Relaxed surfaces of LaAc2V2N6 (P4/nmm)

Miller indices refer to the conventional cell with roughly a = 4.0 Å, c = 20.6 Å. A slab's termination, or an adsorbate's site, needn't be the most stable one. Unless it was free, the lattice is the bulk crystal's, which may come from another functional.

A (001) slab (4 Ac, 2 La, 12 N and 4 V atoms), relaxed in r2SCAN:
22
Lattice="3.9515 0 0 0 3.9515 0 0 0 33.867" pbc="T T F"
N 2.964 2.964 7.923
Ac 0.988 0.988 8.181
V 2.964 2.964 9.68
N 2.964 0.988 10.001
N 0.988 2.964 10.001
Ac 0.988 0.988 11.872
N 2.964 0.988 13.709
N 0.988 2.964 13.709
V 2.964 2.964 14.04
La 0.988 0.988 15.471
N 2.964 2.964 15.81
N 0.988 0.988 18.057
La 2.964 2.964 18.396
V 0.988 0.988 19.827
N 2.964 0.988 20.158
N 0.988 2.964 20.158
Ac 2.964 2.964 21.995
N 2.964 0.988 23.866
N 0.988 2.964 23.866
V 0.988 0.988 24.187
Ac 2.964 2.964 25.686
N 0.988 0.988 25.944

A (001) slab with Ac4N6V2 beyond the crystal's formula (8 Ac, 2 La, 18 N and 6 V atoms), relaxed in r2SCAN:
34
Lattice="3.9515 0 0 0 3.9515 0 0 0 46.8481" pbc="T T F"
Ac 2.964 2.964 8.085
N 2.964 0.988 9.66
N 0.988 2.964 9.66
V 0.988 0.988 10.02
Ac 2.964 2.964 11.682
N 0.988 0.988 11.849
N 2.964 2.964 14.371
Ac 0.988 0.988 14.644
V 2.964 2.964 16.188
N 2.964 0.988 16.51
N 0.988 2.964 16.51
Ac 0.988 0.988 18.345
N 2.964 0.988 20.204
N 0.988 2.964 20.204
V 2.964 2.964 20.531
La 0.988 0.988 21.958
N 2.964 2.964 22.299
N 0.988 0.988 24.549
La 2.964 2.964 24.89
V 0.988 0.988 26.317
N 2.964 0.988 26.644
N 0.988 2.964 26.644
Ac 2.964 2.964 28.503
N 2.964 0.988 30.338
N 0.988 2.964 30.338
V 0.988 0.988 30.66
Ac 2.964 2.964 32.204
N 0.988 0.988 32.478
N 2.964 2.964 34.999
Ac 0.988 0.988 35.166
V 2.964 2.964 36.828
N 2.964 0.988 37.188
N 0.988 2.964 37.188
Ac 0.988 0.988 38.763

A (001) slab with La beyond the crystal's formula (6 Ac, 4 La, 18 N and 6 V atoms), relaxed in r2SCAN:
34
Lattice="3.9515 0 0 0 3.9515 0 0 0 46.5576" pbc="T T F"
Ac 0.988 0.988 8.092
N 2.964 0.988 9.673
N 0.988 2.964 9.673
V 2.964 2.964 10.046
La 0.988 0.988 11.593
N 2.964 2.964 11.838
N 0.988 0.988 14.084
La 2.964 2.964 14.448
V 0.988 0.988 15.875
N 2.964 0.988 16.194
N 0.988 2.964 16.194
Ac 2.964 2.964 18.057
N 2.964 0.988 19.889
N 0.988 2.964 19.889
V 0.988 0.988 20.214
Ac 2.964 2.964 21.764
N 0.988 0.988 22.012
N 2.964 2.964 24.546
Ac 0.988 0.988 24.793
V 2.964 2.964 26.343
N 2.964 0.988 26.668
N 0.988 2.964 26.668
Ac 0.988 0.988 28.5
N 2.964 0.988 30.363
N 0.988 2.964 30.363
V 2.964 2.964 30.683
La 0.988 0.988 32.109
N 2.964 2.964 32.473
N 0.988 0.988 34.72
La 2.964 2.964 34.964
V 0.988 0.988 36.511
N 2.964 0.988 36.885
N 0.988 2.964 36.885
Ac 2.964 2.964 38.466
